Relaxed surfaces of Sc6GeS4 (Cmcm)

Miller indices refer to the conventional cell with roughly a = 3.7 Å, b = 12.1 Å, c = 18.5 Å. A slab's termination, or an adsorbate's site, needn't be the most stable one. Unless it was free, the lattice is the bulk crystal's, which may come from another functional.

A (130) slab with N added as an adsorbate (6 Ge, 1 N, 24 S and 36 Sc atoms), relaxed in RPBE with the first 40 atoms held:
67
Lattice="8.3036 0 0 0 18.6282 0 0 0 23.2105" pbc="T T F"
Ge 4.586 13.971 6.231
Sc 7.266 13.971 6.607
S 8.09 11.607 6.753
S 8.09 16.336 6.753
Sc 2.301 12.426 6.92
Sc 2.301 15.516 6.92
S 3.125 10.059 7.248
S 3.125 17.883 7.248
Sc 5.561 11.042 7.307
Sc 5.561 16.9 7.307
S 6.397 0.759 7.665
S 6.397 8.555 7.665
Sc 0.627 9.405 7.79
Sc 0.627 18.538 7.79
S 1.437 2.366 8.094
S 1.437 6.948 8.094
Sc 3.94 1.552 8.204
Sc 3.94 7.762 8.204
Sc 7.247 2.986 8.598
Ge 4.976 4.657 8.622
Sc 7.247 6.328 8.598
Sc 2.189 4.657 8.85
Sc 4.865 13.971 9.035
Ge 2.094 13.971 9.185
Sc 8.045 12.39 9.472
Sc 8.045 15.553 9.472
S 5.56 11.633 9.715
S 5.56 16.309 9.715
Sc 3.034 11 9.894
Sc 3.034 16.943 9.894
S 0.605 10.065 10.174
S 0.605 17.878 10.174
Sc 6.395 0 10.355
Sc 6.395 9.314 10.355
S 3.882 0.75 10.536
S 3.882 8.564 10.536
Sc 1.453 1.685 10.817
Sc 1.453 7.629 10.817
S 7.231 2.319 10.996
S 7.231 6.995 10.996
Sc 4.747 3.07 11.248
Sc 4.747 6.244 11.248
N 4.539 13.971 11.415
Ge 2.389 4.657 11.522
Sc 7.917 4.657 11.679
Sc 2.542 13.971 11.836
Sc 5.535 12.371 12.072
Ge 7.916 13.971 12.055
Sc 5.535 15.571 12.072
Sc 0.521 10.876 12.508
Sc 0.521 17.066 12.508
S 3.01 11.601 12.713
S 3.01 16.342 12.713
Sc 3.873 0.139 12.926
Sc 3.873 9.175 12.926
S 6.396 10.052 13.059
S 6.395 17.89 13.059
S 1.355 0.764 13.445
Sc 7.226 1.746 13.404
Sc 7.226 7.568 13.404
S 1.355 8.55 13.445
Sc 2.182 3.121 13.793
Sc 2.183 6.194 13.793
S 4.7 2.31 13.972
S 4.7 7.004 13.972
Sc 5.539 4.657 14.116
Ge 8.212 4.658 14.488

A (130) slab with N added as an adsorbate (6 Ge, 1 N, 24 S and 36 Sc atoms), relaxed in RPBE with the first 40 atoms held:
67
Lattice="8.3036 0 0 0 18.6282 0 0 0 23.2105" pbc="T T F"
Ge 4.586 13.971 6.231
Sc 7.266 13.971 6.607
S 8.09 11.607 6.753
S 8.09 16.336 6.753
Sc 2.301 12.426 6.92
Sc 2.301 15.516 6.92
S 3.125 10.059 7.248
S 3.125 17.883 7.248
Sc 5.561 11.042 7.307
Sc 5.561 16.9 7.307
S 6.397 0.759 7.665
S 6.397 8.555 7.665
Sc 0.627 9.405 7.79
Sc 0.627 18.538 7.79
S 1.437 2.366 8.094
S 1.437 6.948 8.094
Sc 3.94 1.552 8.204
Sc 3.94 7.762 8.204
Sc 7.247 2.986 8.598
Ge 4.976 4.657 8.622
Sc 7.247 6.328 8.598
Sc 2.189 4.657 8.85
Sc 4.865 13.971 9.035
Ge 2.094 13.971 9.185
Sc 8.045 12.39 9.472
Sc 8.045 15.553 9.472
S 5.56 11.633 9.715
S 5.56 16.309 9.715
Sc 3.034 11 9.894
Sc 3.034 16.943 9.894
S 0.605 10.065 10.174
S 0.605 17.878 10.174
Sc 6.395 0 10.355
Sc 6.395 9.314 10.355
S 3.882 0.75 10.536
S 3.882 8.564 10.536
Sc 1.453 1.685 10.817
Sc 1.453 7.629 10.817
S 7.231 2.319 10.996
S 7.231 6.995 10.996
Sc 4.744 3.062 11.192
Sc 4.744 6.252 11.192
Ge 2.435 4.657 11.575
Sc 7.99 4.657 11.622
Sc 2.289 13.971 11.849
Sc 5.559 12.299 12.108
Ge 7.816 13.967 12.097
Sc 5.561 15.642 12.107
Sc 0.551 10.884 12.498
Sc 0.553 17.059 12.498
S 3.049 11.706 12.61
S 3.05 16.236 12.61
Sc 3.844 0.022 12.881
Sc 3.845 9.291 12.881
S 6.407 10.06 13.027
S 6.407 17.882 13.026
Sc 7.277 1.828 13.427
Sc 7.276 7.486 13.427
S 1.366 0.749 13.464
S 1.366 8.566 13.464
S 4.747 2.196 13.819
S 4.747 7.117 13.82
Sc 2.243 3.168 14.035
Sc 2.244 6.145 14.034
Sc 5.096 4.656 14.324
Ge 7.948 4.658 14.367
N 3.171 4.656 14.948

A (130) slab (6 Ge, 24 S and 36 Sc atoms), relaxed in RPBE with the first 40 atoms held:
66
Lattice="8.3036 0 0 0 18.6282 0 0 0 23.2105" pbc="T T F"
Ge 4.586 13.971 6.231
Sc 7.266 13.971 6.607
S 8.09 11.607 6.753
S 8.09 16.336 6.753
Sc 2.301 12.426 6.92
Sc 2.301 15.516 6.92
S 3.125 10.059 7.248
S 3.125 17.883 7.248
Sc 5.561 11.042 7.307
Sc 5.561 16.9 7.307
S 6.397 0.759 7.665
S 6.397 8.555 7.665
Sc 0.627 9.405 7.79
Sc 0.627 18.538 7.79
S 1.437 2.366 8.094
S 1.437 6.948 8.094
Sc 3.94 1.552 8.204
Sc 3.94 7.762 8.204
Sc 7.247 2.986 8.598
Ge 4.976 4.657 8.622
Sc 7.247 6.328 8.598
Sc 2.189 4.657 8.85
Sc 4.865 13.971 9.035
Ge 2.094 13.971 9.185
Sc 8.045 12.39 9.472
Sc 8.045 15.553 9.472
S 5.56 11.633 9.715
S 5.56 16.309 9.715
Sc 3.034 11 9.894
Sc 3.034 16.943 9.894
S 0.605 10.065 10.174
S 0.605 17.878 10.174
Sc 6.395 0 10.355
Sc 6.395 9.314 10.355
S 3.882 0.75 10.536
S 3.882 8.564 10.536
Sc 1.453 1.685 10.817
Sc 1.453 7.629 10.817
S 7.231 2.319 10.996
S 7.231 6.995 10.996
Sc 4.747 3.075 11.239
Sc 4.747 6.239 11.238
Ge 2.395 4.657 11.526
Sc 7.929 4.657 11.673
Sc 2.298 13.971 11.86
Sc 5.546 12.3 12.112
Ge 7.816 13.973 12.091
Sc 5.545 15.642 12.112
Sc 0.55 10.867 12.507
Sc 0.549 17.075 12.507
S 3.052 11.681 12.614
S 3.051 16.261 12.615
Sc 3.863 0.089 12.92
Sc 3.863 9.225 12.92
S 6.396 10.074 13.045
S 6.395 17.868 13.046
Sc 7.233 1.723 13.402
Sc 7.233 7.591 13.402
S 1.365 0.743 13.463
S 1.364 8.571 13.463
Sc 2.188 3.111 13.79
Sc 2.187 6.203 13.79
S 4.703 2.292 13.954
S 4.702 7.022 13.954
Sc 5.522 4.657 14.096
Ge 8.204 4.656 14.477
